Relaxed structures from a DFT study of these cases:
- the reaction NH2* + MeSO3H → O3SMe* + NH3 (MeSO3H = methanesulfonic acid) on amorphous Si3N4 with 4.3 NH2 and 4.3 NH per nm²
- the reaction MeSO3H → O3SMe* + H* (by O-H scission, opening one of the surface's Si-N bonds; MeSO3H = methanesulfonic acid) on amorphous Si3N4 with 4.3 NH2 and 4.3 NH per nm²
- the reaction MeSO3H → CH3SO3* + H* (MeSO3H = methanesulfonic acid) on amorphous Si3N4 with 4.3 NH2 and 4.3 NH per nm²
- methanesulfonic acid adsorbed on amorphous Si3N4 with 4.3 NH2 and 4.3 NH per nm²

They can include metastable forms and reference structures, such as a clean host or a free molecule. Learned potentials proposed many of the starting structures, and made any amorphous part.

A slab (CH32N46O3SSi31), relaxed in r2SCAN+rVV10 with the first 39 atoms held:
114
Lattice="10.7284 0 0 0.5929 10.8538 0 0 0 27.5" pbc="T T F"
H 2.188 4.547 6
H 5.754 2.33 6.18
H 10.494 4.26 6.169
H 3.997 7.335 6.398
H 6.981 8.052 6.418
H 3.483 2.948 6.589
H 6.258 10.457 6.727
H 5.228 4.858 6.786
Si 1.007 4.578 6.898
H 1.956 8.568 7.009
H 10.335 1.802 7.178
N 3.734 6.919 7.282
Si 5.192 1.868 7.478
N 3.711 2.662 7.536
N 8.811 6.255 7.483
H 2.967 10.382 7.474
N 5.474 0.144 7.553
H 8.732 0.884 7.606
H 11.187 8.916 7.608
N 0.959 6.191 7.706
Si 7.428 7.49 7.714
N 8.138 0.096 7.828
Si 4.791 5.75 7.882
Si 2.231 7.385 7.867
N 10.335 8.554 8.019
N 1.193 3.546 8.276
Si 10.277 6.88 8.401
N 3.258 10.443 8.433
Si 10.619 2.415 8.501
N 6.178 6.616 8.522
Si 6.696 0.455 8.708
N 6.376 2.136 8.84
Si 2.89 3.427 8.774
Si 9.291 9.658 8.783
Si 8.696 4.95 8.914
N 7.897 8.588 8.904
N 9.094 3.269 8.985
N 3.942 4.813 9.137
N 2.371 7.853 9.543
Si 2.258 0.793 9.619
N 0.536 1.144 9.575
Si 3.486 9.264 9.631
Si 7.495 3.03 9.845
N 9.805 5.962 9.787
N 7.275 4.744 9.893
N 3.087 2.259 9.99
N 4.976 8.628 10.005
Si 6.637 8.914 10.042
Si 6.424 6.204 10.218
N 7.1 10.528 10.34
N 9.641 10.513 10.324
Si 3.931 5.099 10.818
N 3.414 10.556 10.811
Si 10.518 0.267 10.915
Si 1.953 7.088 11.095
N 7.043 7.585 11.098
N 2.294 5.354 11.246
N 5.006 6.294 11.242
Si 10.013 5.757 11.449
N 7.781 2.47 11.468
Si 8.413 10.321 11.517
Si 3.675 2.448 11.61
N 4.639 3.806 11.623
Si 4.688 7.949 11.625
N 0.95 9.672 11.621
N 10.507 4.115 11.827
N 11.105 7.046 11.779
N 3.018 7.992 12.148
N 4.737 1.26 12.222
Si 1.439 4.213 12.239
N 10.483 1.361 12.291
Si 9.402 2.756 12.306
Si 4.365 10.709 12.271
Si 10.621 8.575 12.445
N 8.944 8.848 12.394
N 2.222 2.717 12.535
N 8.723 6.02 12.53
Si 6.442 1.773 12.561
H 4.938 4.081 12.557
Si 7.891 7.496 12.567
N 5.247 9.279 12.593
N 7.364 0.374 12.885
Si 2.131 9.375 12.853
Si 1.278 1.429 13.247
H 8.586 5.298 13.234
N 2.923 10.846 13.315
H 5.729 9.116 13.471
H 1.033 5.974 13.826
H 7.931 10.72 13.756
N 6.221 2.782 13.907
N 9.001 3.238 13.914
N 1.535 5.086 13.868
N 0.852 8.814 13.887
H 6.689 3.668 14.007
N 6.965 7.581 14.025
H 2.537 5.304 14.081
H 6.264 6.866 14.196
H 8.307 2.676 14.393
H 5.336 2.756 14.409
H 9.845 3.238 14.483
H 1.207 4.543 14.67
O 4.22 5.207 14.678
H 0.94 8.232 14.706
N 0.893 2.026 14.816
H 7.495 7.728 14.873
H 1.744 2.22 15.348
H 0.285 1.444 15.379
O 3.815 2.992 15.618
S 3.862 4.43 15.894
O 2.658 4.935 16.534
H 6.123 4.311 16.565
C 5.208 4.684 17.022
H 5.286 5.749 17.233
H 4.991 4.132 17.934

A slab (CH32N46O3SSi31), relaxed in r2SCAN+rVV10 with the first 39 atoms held:
114
Lattice="10.7284 0 0 0.5929 10.8538 0 0 0 27.5" pbc="T T F"
H 2.188 4.547 6
H 5.754 2.33 6.18
H 10.494 4.26 6.169
H 3.997 7.335 6.398
H 6.981 8.052 6.418
H 3.483 2.948 6.589
H 6.258 10.457 6.727
H 5.228 4.858 6.786
Si 1.007 4.578 6.898
H 1.956 8.568 7.009
H 10.335 1.802 7.178
N 3.734 6.919 7.282
Si 5.192 1.868 7.478
N 3.711 2.662 7.536
N 8.811 6.255 7.483
H 2.967 10.382 7.474
N 5.474 0.144 7.553
H 8.732 0.884 7.606
H 11.187 8.916 7.608
N 0.959 6.191 7.706
Si 7.428 7.49 7.714
N 8.138 0.096 7.828
Si 4.791 5.75 7.882
Si 2.231 7.385 7.867
N 10.335 8.554 8.019
N 1.193 3.546 8.276
Si 10.277 6.88 8.401
N 3.258 10.443 8.433
Si 10.619 2.415 8.501
N 6.178 6.616 8.522
Si 6.696 0.455 8.708
N 6.376 2.136 8.84
Si 2.89 3.427 8.774
Si 9.291 9.658 8.783
Si 8.696 4.95 8.914
N 7.897 8.588 8.904
N 9.094 3.269 8.985
N 3.942 4.813 9.137
N 2.371 7.853 9.543
Si 2.255 0.79 9.623
N 0.535 1.14 9.565
Si 3.491 9.257 9.625
Si 7.494 3.031 9.844
N 9.803 5.954 9.784
N 7.273 4.744 9.885
N 3.08 2.25 9.989
N 4.982 8.63 10.003
Si 6.642 8.921 10.04
Si 6.429 6.202 10.219
N 7.097 10.535 10.339
N 9.639 10.521 10.319
Si 3.933 5.082 10.824
N 3.401 10.54 10.825
Si 10.5 0.306 10.903
Si 1.979 7.045 11.08
N 7.015 7.603 11.116
N 5.014 6.277 11.243
N 2.309 5.336 11.281
Si 10.03 5.74 11.449
N 7.782 2.473 11.463
Si 8.406 10.352 11.518
Si 3.65 2.443 11.618
N 4.638 3.78 11.597
Si 4.737 7.938 11.62
N 0.939 9.716 11.641
N 11.112 7.068 11.694
N 10.528 4.124 11.858
N 3.037 7.975 12.13
N 4.734 1.266 12.239
N 10.462 1.37 12.282
Si 9.413 2.788 12.309
Si 10.605 8.561 12.311
N 8.956 8.864 12.35
Si 4.378 10.712 12.28
Si 1.459 4.261 12.399
H 5.111 3.976 12.479
N 8.708 6.022 12.492
Si 6.451 1.773 12.557
N 2.216 2.69 12.561
Si 7.908 7.513 12.574
N 5.241 9.277 12.608
Si 2.191 9.374 12.753
N 7.352 0.372 12.894
Si 1.25 1.421 13.253
H 8.624 5.361 13.257
N 2.915 10.825 13.33
H 5.741 9.118 13.476
N 6.179 2.906 13.814
H 7.993 10.759 13.8
N 8.992 3.22 13.928
N 1.493 5.094 13.927
N 0.901 8.617 13.857
H 2.399 5.51 14.116
N 7.079 7.64 14.062
H 6.992 3.373 14.197
H 1.095 7.688 14.233
H 9.8 3.608 14.402
H 8.686 2.446 14.521
H 5.518 2.633 14.527
H 6.708 6.809 14.499
H 0.531 9.216 14.631
H 1.262 4.492 14.711
H 7.48 8.277 14.748
N 0.792 1.889 14.834
H 10.651 1.52 15.212
H 1.52 1.754 15.524
O 8.205 9.921 15.516
O 8.742 1.169 16.021
O 10.604 9.944 16.011
S 9.3 10.578 16.236
C 8.959 10.341 17.961
H 8.934 9.272 18.161
H 7.997 10.796 18.185
H 9.75 10.817 18.534

A slab (CH32N46O3SSi31), relaxed in r2SCAN+rVV10 with the first 39 atoms held:
114
Lattice="10.7284 0 0 0.5929 10.8538 0 0 0 27.5" pbc="T T F"
H 2.188 4.547 6
H 5.754 2.33 6.18
H 10.494 4.26 6.169
H 3.997 7.335 6.398
H 6.981 8.052 6.418
H 3.483 2.948 6.589
H 6.258 10.457 6.727
H 5.228 4.858 6.786
Si 1.007 4.578 6.898
H 1.956 8.568 7.009
H 10.335 1.802 7.178
N 3.734 6.919 7.282
Si 5.192 1.868 7.478
N 3.711 2.662 7.536
N 8.811 6.255 7.483
H 2.967 10.382 7.474
N 5.474 0.144 7.553
H 8.732 0.884 7.606
H 11.187 8.916 7.608
N 0.959 6.191 7.706
Si 7.428 7.49 7.714
N 8.138 0.096 7.828
Si 4.791 5.75 7.882
Si 2.231 7.385 7.867
N 10.335 8.554 8.019
N 1.193 3.546 8.276
Si 10.277 6.88 8.401
N 3.258 10.443 8.433
Si 10.619 2.415 8.501
N 6.178 6.616 8.522
Si 6.696 0.455 8.708
N 6.376 2.136 8.84
Si 2.89 3.427 8.774
Si 9.291 9.658 8.783
Si 8.696 4.95 8.914
N 7.897 8.588 8.904
N 9.094 3.269 8.985
N 3.942 4.813 9.137
N 2.371 7.853 9.543
Si 2.251 0.799 9.61
N 0.532 1.145 9.569
Si 3.466 9.261 9.64
Si 7.492 3.033 9.846
N 9.795 5.97 9.789
N 7.275 4.749 9.896
N 3.082 2.256 9.987
N 4.971 8.649 9.993
Si 6.621 8.93 10.005
Si 6.406 6.2 10.218
N 7.097 10.531 10.339
N 9.643 10.522 10.303
Si 3.914 5.08 10.822
N 3.375 10.564 10.821
Si 10.515 0.268 10.9
Si 1.998 7.065 11.104
N 4.994 6.271 11.222
N 6.929 7.644 11.151
N 2.293 5.339 11.256
N 7.772 2.471 11.472
Si 10.054 5.75 11.452
Si 8.425 10.295 11.486
Si 3.641 2.436 11.617
N 4.627 3.779 11.617
Si 4.789 7.942 11.628
N 0.956 9.679 11.606
N 10.531 4.112 11.816
N 0.413 7.048 11.753
N 3.081 8.013 12.129
N 4.725 1.24 12.207
N 10.438 1.346 12.284
Si 9.418 2.795 12.281
N 8.963 8.82 12.308
Si 4.344 10.698 12.253
Si 1.467 4.26 12.393
Si 10.635 8.554 12.41
Si 6.426 1.752 12.535
N 2.198 2.675 12.548
H 5.005 4.037 12.523
N 8.75 6.04 12.519
Si 7.892 7.49 12.568
N 5.222 9.285 12.696
Si 2.133 9.337 12.822
H 6.189 9.571 12.834
N 7.243 0.267 12.858
Si 1.227 1.425 13.231
H 8.526 5.276 13.152
N 2.918 10.817 13.345
H 7.677 0.072 13.748
N 6.205 2.741 13.898
N 8.99 3.274 13.889
N 1.636 4.972 13.934
N 0.852 8.803 13.864
N 6.978 7.423 14.005
H 6.767 3.547 14.114
H 1.448 5.951 14.075
H 6.201 8.017 14.241
H 8.43 2.63 14.432
H 9.833 3.471 14.421
H 5.366 2.646 14.458
H 0.938 8.169 14.644
N 0.796 1.894 14.821
H 1.524 4.424 14.772
H 7.365 6.953 14.808
H 3.307 10.627 14.8
H 6.244 10.615 15.078
H 0.105 1.325 15.292
H 1.603 2.009 15.428
O 3.813 1.835 15.616
O 3.556 10.416 15.82
C 6.11 10.787 16.146
S 3.913 0.628 16.415
H 6.251 0.648 16.514
H 6.172 9.853 16.701
O 3.687 0.718 17.822

A slab (CH32N46O3SSi31), relaxed in r2SCAN+rVV10 with the first 39 atoms held:
114
Lattice="10.7284 0 0 0.5929 10.8538 0 0 0 27.5" pbc="T T F"
H 2.188 4.547 6
H 5.754 2.33 6.18
H 10.494 4.26 6.169
H 3.997 7.335 6.398
H 6.981 8.052 6.418
H 3.483 2.948 6.589
H 6.258 10.457 6.727
H 5.228 4.858 6.786
Si 1.007 4.578 6.898
H 1.956 8.568 7.009
H 10.335 1.802 7.178
N 3.734 6.919 7.282
Si 5.192 1.868 7.478
N 3.711 2.662 7.536
N 8.811 6.255 7.483
H 2.967 10.382 7.474
N 5.474 0.144 7.553
H 8.732 0.884 7.606
H 11.187 8.916 7.608
N 0.959 6.191 7.706
Si 7.428 7.49 7.714
N 8.138 0.096 7.828
Si 4.791 5.75 7.882
Si 2.231 7.385 7.867
N 10.335 8.554 8.019
N 1.193 3.546 8.276
Si 10.277 6.88 8.401
N 3.258 10.443 8.433
Si 10.619 2.415 8.501
N 6.178 6.616 8.522
Si 6.696 0.455 8.708
N 6.376 2.136 8.84
Si 2.89 3.427 8.774
Si 9.291 9.658 8.783
Si 8.696 4.95 8.914
N 7.897 8.588 8.904
N 9.094 3.269 8.985
N 3.942 4.813 9.137
N 2.371 7.853 9.543
Si 2.265 0.794 9.617
N 0.544 1.147 9.571
Si 3.49 9.262 9.633
Si 7.493 3.031 9.843
N 9.801 5.965 9.786
N 7.277 4.745 9.896
N 3.089 2.261 9.992
N 4.982 8.627 10.005
Si 6.64 8.916 10.047
Si 6.428 6.208 10.221
N 7.107 10.53 10.34
N 9.649 10.527 10.312
Si 3.938 5.096 10.821
N 3.423 10.56 10.809
Si 10.527 0.267 10.904
Si 1.963 7.084 11.102
N 7.041 7.591 11.11
N 5.012 6.29 11.243
N 2.308 5.349 11.282
Si 10.009 5.759 11.446
N 7.779 2.466 11.466
Si 8.428 10.33 11.507
Si 3.68 2.446 11.609
N 4.654 3.796 11.608
Si 4.702 7.946 11.629
N 0.963 9.68 11.619
N 10.499 4.108 11.8
N 0.384 7.04 11.773
N 3.03 8.001 12.134
N 4.739 1.259 12.229
Si 1.429 4.211 12.247
N 10.486 1.361 12.283
Si 9.4 2.756 12.289
Si 4.373 10.704 12.268
Si 10.641 8.573 12.433
N 8.972 8.859 12.359
N 2.224 2.716 12.539
H 5.043 4.053 12.511
N 8.731 6.033 12.54
Si 6.445 1.766 12.566
Si 7.913 7.523 12.575
N 5.252 9.28 12.597
Si 2.144 9.367 12.849
N 7.38 0.374 12.885
Si 1.28 1.417 13.223
H 8.546 5.301 13.222
N 2.929 10.846 13.315
H 5.763 9.104 13.459
H 7.919 10.698 13.741
N 6.2 2.763 13.917
N 8.996 3.228 13.901
N 1.329 4.949 13.948
N 0.866 8.8 13.884
H 0.531 5.578 14.018
H 6.672 3.634 14.106
N 7.066 7.707 14.058
H 2.183 5.48 14.278
H 8.3 2.667 14.378
H 5.286 2.784 14.354
H 6.499 6.932 14.407
H 9.826 3.241 14.485
H 1.195 4.17 14.605
H 1.013 8.12 14.617
N 0.881 1.986 14.816
H 7.641 8.054 14.814
O 3.396 6.257 15.05
O 5.672 5.376 15.136
H 0.213 1.408 15.314
O 3.752 3.868 15.347
H 1.72 2.06 15.388
S 4.291 5.21 15.577
C 4.312 5.446 17.337
H 4.672 6.452 17.543
H 3.301 5.317 17.718
H 4.98 4.705 17.771

A slab (CH32N46O3SSi31), relaxed in r2SCAN+rVV10 with the first 39 atoms held:
114
Lattice="10.7284 0 0 0.5929 10.8538 0 0 0 27.5" pbc="T T F"
H 2.188 4.547 6
H 5.754 2.33 6.18
H 10.494 4.26 6.169
H 3.997 7.335 6.398
H 6.981 8.052 6.418
H 3.483 2.948 6.589
H 6.258 10.457 6.727
H 5.228 4.858 6.786
Si 1.007 4.578 6.898
H 1.956 8.568 7.009
H 10.335 1.802 7.178
N 3.734 6.919 7.282
Si 5.192 1.868 7.478
N 3.711 2.662 7.536
N 8.811 6.255 7.483
H 2.967 10.382 7.474
N 5.474 0.144 7.553
H 8.732 0.884 7.606
H 11.187 8.916 7.608
N 0.959 6.191 7.706
Si 7.428 7.49 7.714
N 8.138 0.096 7.828
Si 4.791 5.75 7.882
Si 2.231 7.385 7.867
N 10.335 8.554 8.019
N 1.193 3.546 8.276
Si 10.277 6.88 8.401
N 3.258 10.443 8.433
Si 10.619 2.415 8.501
N 6.178 6.616 8.522
Si 6.696 0.455 8.708
N 6.376 2.136 8.84
Si 2.89 3.427 8.774
Si 9.291 9.658 8.783
Si 8.696 4.95 8.914
N 7.897 8.588 8.904
N 9.094 3.269 8.985
N 3.942 4.813 9.137
N 2.371 7.853 9.543
Si 2.245 0.806 9.599
N 0.528 1.138 9.562
Si 3.457 9.267 9.644
Si 7.495 3.028 9.848
N 9.796 5.97 9.785
N 7.271 4.745 9.885
N 3.067 2.263 9.989
N 4.974 8.682 10.033
Si 6.635 8.933 10.008
Si 6.414 6.195 10.22
N 7.105 10.532 10.338
N 9.648 10.52 10.307
Si 3.907 5.072 10.823
N 3.375 10.572 10.801
Si 10.526 0.257 10.906
Si 1.993 7.072 11.124
N 4.996 6.259 11.216
N 6.904 7.655 11.174
N 2.293 5.345 11.273
Si 10.04 5.736 11.444
N 7.773 2.456 11.467
Si 8.435 10.316 11.501
Si 3.633 2.453 11.616
N 4.628 3.781 11.609
Si 4.791 7.914 11.605
N 0.96 9.656 11.605
N 10.524 4.108 11.825
N 0.4 7.034 11.774
N 3.098 8.024 12.148
N 4.716 1.244 12.177
N 10.456 1.342 12.279
Si 9.422 2.775 12.284
N 8.961 8.828 12.317
Si 4.267 10.773 12.257
Si 1.459 4.261 12.408
N 8.672 5.992 12.441
Si 10.633 8.553 12.422
Si 6.422 1.753 12.54
H 5.034 3.99 12.521
N 2.201 2.684 12.568
Si 7.915 7.496 12.585
N 5.21 9.315 12.751
H 6.188 9.623 12.788
N 7.262 0.293 12.864
Si 2.122 9.354 12.858
Si 1.239 1.407 13.249
H 8.591 5.332 13.209
N 2.891 10.832 13.313
N 6.15 2.821 13.836
H 4.989 9.132 13.773
H 7.929 10.765 13.804
N 9.01 3.211 13.912
N 0.842 8.799 13.874
N 1.598 4.964 13.959
H 1.332 5.923 14.117
N 7.133 7.572 14.076
H 6.897 3.406 14.176
H 9.85 3.476 14.418
H 8.564 2.478 14.453
H 6.595 6.816 14.467
H 5.55 2.455 14.571
H 0.912 8.204 14.684
H 7.14 8.391 14.678
H 1.479 4.383 14.775
N 0.807 1.841 14.857
H 10.76 1.315 15.241
O 4.799 9.279 15.432
H 1.599 1.728 15.483
O 7.057 10.173 15.54
O 4.556 0.85 15.556
S 5.65 10.384 15.914
C 5.586 10.275 17.683
H 5.952 9.296 17.984
H 4.553 10.41 17.994
H 5.622 0.208 18.094

A slab (CH32N46O3SSi31), relaxed in r2SCAN+rVV10 with the first 39 atoms held:
114
Lattice="10.7284 0 0 0.5929 10.8538 0 0 0 27.5" pbc="T T F"
H 2.188 4.547 6
H 5.754 2.33 6.18
H 10.494 4.26 6.169
H 3.997 7.335 6.398
H 6.981 8.052 6.418
H 3.483 2.948 6.589
H 6.258 10.457 6.727
H 5.228 4.858 6.786
Si 1.007 4.578 6.898
H 1.956 8.568 7.009
H 10.335 1.802 7.178
N 3.734 6.919 7.282
Si 5.192 1.868 7.478
N 3.711 2.662 7.536
N 8.811 6.255 7.483
H 2.967 10.382 7.474
N 5.474 0.144 7.553
H 8.732 0.884 7.606
H 11.187 8.916 7.608
N 0.959 6.191 7.706
Si 7.428 7.49 7.714
N 8.138 0.096 7.828
Si 4.791 5.75 7.882
Si 2.231 7.385 7.867
N 10.335 8.554 8.019
N 1.193 3.546 8.276
Si 10.277 6.88 8.401
N 3.258 10.443 8.433
Si 10.619 2.415 8.501
N 6.178 6.616 8.522
Si 6.696 0.455 8.708
N 6.376 2.136 8.84
Si 2.89 3.427 8.774
Si 9.291 9.658 8.783
Si 8.696 4.95 8.914
N 7.897 8.588 8.904
N 9.094 3.269 8.985
N 3.942 4.813 9.137
N 2.371 7.853 9.543
Si 2.249 0.8 9.61
N 0.532 1.138 9.562
Si 3.466 9.258 9.64
Si 7.492 3.031 9.843
N 9.789 5.979 9.788
N 7.276 4.748 9.894
N 3.076 2.257 9.991
N 4.973 8.655 9.991
Si 6.625 8.934 10.005
Si 6.408 6.197 10.216
N 7.101 10.534 10.338
N 9.647 10.504 10.307
Si 3.907 5.08 10.823
N 3.366 10.563 10.834
Si 10.511 0.271 10.895
Si 1.997 7.059 11.101
N 4.996 6.266 11.213
N 6.921 7.648 11.155
N 2.286 5.336 11.256
Si 10.048 5.763 11.447
N 7.775 2.466 11.46
Si 8.425 10.305 11.497
Si 3.628 2.439 11.626
N 4.601 3.786 11.631
Si 4.813 7.932 11.623
N 0.966 9.7 11.637
N 10.523 4.126 11.795
N 0.411 7.059 11.753
N 3.094 8 12.122
N 4.737 1.255 12.191
Si 4.405 10.698 12.213
N 10.415 1.362 12.255
Si 9.403 2.814 12.269
N 8.961 8.827 12.324
Si 1.443 4.257 12.395
Si 10.636 8.563 12.425
N 2.171 2.666 12.546
H 5.019 4.027 12.523
N 8.745 6.047 12.515
Si 6.435 1.769 12.55
Si 7.888 7.495 12.577
N 5.233 9.28 12.683
Si 2.149 9.299 12.821
N 7.266 0.295 12.862
H 6.181 9.544 12.933
Si 1.162 1.457 13.232
H 8.535 5.281 13.152
N 2.95 10.814 13.335
H 8.142 10.852 13.783
N 6.225 2.801 13.867
N 9.01 3.324 13.872
N 0.877 8.783 13.873
N 1.484 4.859 13.993
N 6.97 7.411 14.009
H 6.831 3.583 14.051
H 1.444 5.853 14.154
H 6.25 8.05 14.304
H 3.322 10.85 14.317
H 5.355 2.804 14.406
H 9.856 3.596 14.368
H 8.489 2.686 14.462
H 2.122 4.401 14.635
H 0.959 8.127 14.636
N 0.66 1.712 14.814
H 7.359 6.907 14.79
H 10.563 1.206 15.1
O 3.814 2.845 15.386
O 3.961 0.411 15.493
H 1.301 1.811 15.601
S 3.743 1.657 16.252
H 6.035 1.795 16.78
O 2.538 1.632 17.066
C 5.118 1.768 17.367
H 5.009 2.679 17.95
H 5.104 0.896 18.017

A slab (CH32N46O3SSi31), relaxed in r2SCAN+rVV10 with the first 39 atoms held:
114
Lattice="10.7284 0 0 0.5929 10.8538 0 0 0 27.5" pbc="T T F"
H 2.188 4.547 6
H 5.754 2.33 6.18
H 10.494 4.26 6.169
H 3.997 7.335 6.398
H 6.981 8.052 6.418
H 3.483 2.948 6.589
H 6.258 10.457 6.727
H 5.228 4.858 6.786
Si 1.007 4.578 6.898
H 1.956 8.568 7.009
H 10.335 1.802 7.178
N 3.734 6.919 7.282
Si 5.192 1.868 7.478
N 3.711 2.662 7.536
N 8.811 6.255 7.483
H 2.967 10.382 7.474
N 5.474 0.144 7.553
H 8.732 0.884 7.606
H 11.187 8.916 7.608
N 0.959 6.191 7.706
Si 7.428 7.49 7.714
N 8.138 0.096 7.828
Si 4.791 5.75 7.882
Si 2.231 7.385 7.867
N 10.335 8.554 8.019
N 1.193 3.546 8.276
Si 10.277 6.88 8.401
N 3.258 10.443 8.433
Si 10.619 2.415 8.501
N 6.178 6.616 8.522
Si 6.696 0.455 8.708
N 6.376 2.136 8.84
Si 2.89 3.427 8.774
Si 9.291 9.658 8.783
Si 8.696 4.95 8.914
N 7.897 8.588 8.904
N 9.094 3.269 8.985
N 3.942 4.813 9.137
N 2.371 7.853 9.543
Si 2.245 0.806 9.6
N 0.528 1.138 9.562
Si 3.457 9.267 9.644
Si 7.495 3.028 9.848
N 9.796 5.97 9.785
N 7.271 4.745 9.885
N 3.067 2.263 9.989
N 4.974 8.681 10.034
Si 6.635 8.932 10.009
Si 6.415 6.195 10.22
N 7.105 10.531 10.339
N 9.648 10.519 10.307
Si 3.907 5.072 10.823
N 3.375 10.571 10.802
Si 10.525 0.257 10.905
Si 1.992 7.072 11.123
N 4.997 6.259 11.217
N 6.907 7.653 11.171
N 2.292 5.345 11.272
Si 10.04 5.735 11.444
N 7.774 2.456 11.466
Si 8.434 10.316 11.501
Si 3.632 2.453 11.616
N 4.628 3.781 11.609
Si 4.788 7.913 11.605
N 0.959 9.656 11.605
N 10.525 4.108 11.825
N 0.4 7.035 11.773
N 3.096 8.023 12.148
N 4.716 1.244 12.178
N 10.455 1.342 12.279
Si 9.423 2.776 12.285
N 8.96 8.828 12.318
Si 4.268 10.773 12.258
Si 1.46 4.261 12.408
N 8.673 5.992 12.441
Si 10.632 8.553 12.422
Si 6.422 1.753 12.54
H 5.033 3.99 12.52
N 2.2 2.684 12.568
Si 7.915 7.496 12.584
N 5.209 9.313 12.751
H 6.187 9.619 12.79
N 7.261 0.293 12.865
Si 2.121 9.355 12.857
Si 1.239 1.406 13.248
H 8.596 5.336 13.214
N 2.891 10.831 13.313
N 6.151 2.824 13.835
H 4.987 9.128 13.773
H 7.929 10.766 13.805
N 9.01 3.211 13.912
N 0.842 8.799 13.873
N 1.6 4.966 13.957
H 1.363 5.932 14.113
N 7.132 7.57 14.074
H 6.898 3.409 14.174
H 9.85 3.475 14.419
H 8.562 2.479 14.453
H 6.584 6.815 14.456
H 5.552 2.456 14.57
H 0.912 8.204 14.684
H 7.14 8.386 14.68
H 1.488 4.392 14.778
N 0.805 1.84 14.857
H 10.759 1.311 15.24
O 4.802 9.272 15.435
O 4.568 0.843 15.523
H 1.598 1.727 15.483
O 7.063 10.161 15.55
S 5.653 10.381 15.907
C 5.57 10.304 17.678
H 5.917 9.324 17.999
H 4.535 10.461 17.974
H 5.613 0.234 18.082

A slab (CH32N46O3SSi31), relaxed in r2SCAN+rVV10 with the first 39 atoms held:
114
Lattice="10.7284 0 0 0.5929 10.8538 0 0 0 27.5" pbc="T T F"
H 2.188 4.547 6
H 5.754 2.33 6.18
H 10.494 4.26 6.169
H 3.997 7.335 6.398
H 6.981 8.052 6.418
H 3.483 2.948 6.589
H 6.258 10.457 6.727
H 5.228 4.858 6.786
Si 1.007 4.578 6.898
H 1.956 8.568 7.009
H 10.335 1.802 7.178
N 3.734 6.919 7.282
Si 5.192 1.868 7.478
N 3.711 2.662 7.536
N 8.811 6.255 7.483
H 2.967 10.382 7.474
N 5.474 0.144 7.553
H 8.732 0.884 7.606
H 11.187 8.916 7.608
N 0.959 6.191 7.706
Si 7.428 7.49 7.714
N 8.138 0.096 7.828
Si 4.791 5.75 7.882
Si 2.231 7.385 7.867
N 10.335 8.554 8.019
N 1.193 3.546 8.276
Si 10.277 6.88 8.401
N 3.258 10.443 8.433
Si 10.619 2.415 8.501
N 6.178 6.616 8.522
Si 6.696 0.455 8.708
N 6.376 2.136 8.84
Si 2.89 3.427 8.774
Si 9.291 9.658 8.783
Si 8.696 4.95 8.914
N 7.897 8.588 8.904
N 9.094 3.269 8.985
N 3.942 4.813 9.137
N 2.371 7.853 9.543
Si 2.265 0.796 9.618
N 0.543 1.141 9.561
Si 3.485 9.26 9.629
Si 7.495 3.03 9.841
N 9.799 5.965 9.784
N 7.274 4.742 9.892
N 3.077 2.266 10.005
N 4.979 8.625 9.996
Si 6.636 8.918 10.036
Si 6.422 6.2 10.217
N 7.101 10.53 10.342
N 9.646 10.528 10.309
Si 3.918 5.093 10.822
N 3.426 10.557 10.809
Si 10.523 0.276 10.896
Si 1.968 7.064 11.1
N 7.02 7.596 11.11
N 5.008 6.281 11.242
N 2.295 5.341 11.271
Si 10.036 5.742 11.442
N 7.784 2.463 11.461
Si 8.426 10.335 11.502
Si 3.656 2.451 11.632
N 4.64 3.796 11.615
Si 4.712 7.942 11.615
N 0.963 9.686 11.6
N 10.528 4.111 11.808
N 0.385 7.049 11.759
N 3.036 7.996 12.136
N 4.74 1.264 12.236
N 10.482 1.363 12.27
Si 9.428 2.78 12.276
Si 4.376 10.705 12.267
Si 1.452 4.263 12.392
Si 10.64 8.576 12.407
N 8.967 8.86 12.353
H 5.035 4.074 12.506
N 8.73 6.023 12.51
Si 7.928 7.511 12.544
Si 6.449 1.767 12.551
N 2.232 2.711 12.604
N 5.24 9.271 12.608
Si 2.143 9.374 12.824
N 7.378 0.374 12.884
Si 1.266 1.405 13.234
H 8.581 5.309 13.218
N 2.937 10.836 13.315
H 5.862 9.139 13.398
H 7.917 10.698 13.741
N 6.219 2.763 13.916
N 9.005 3.247 13.892
N 0.858 8.813 13.866
N 1.503 4.99 13.966
N 7.069 7.66 14.045
H 6.785 3.571 14.116
H 0.831 5.73 14.124
H 5.295 2.852 14.308
H 6.524 6.847 14.32
H 8.449 2.582 14.417
H 9.851 3.423 14.426
H 2.928 6.859 14.594
H 0.961 8.112 14.584
H 1.469 4.332 14.735
N 0.771 1.824 14.837
H 7.671 7.91 14.82
O 5.237 5.332 14.98
H 4.275 7.953 15.047
H 10.708 1.286 15.169
C 3.54 7.237 15.417
H 1.517 1.736 15.517
S 4.389 5.828 16.022
H 2.934 7.66 16.215
O 3.499 4.95 16.72
O 5.387 6.467 17.114
H 5.028 6.263 17.989
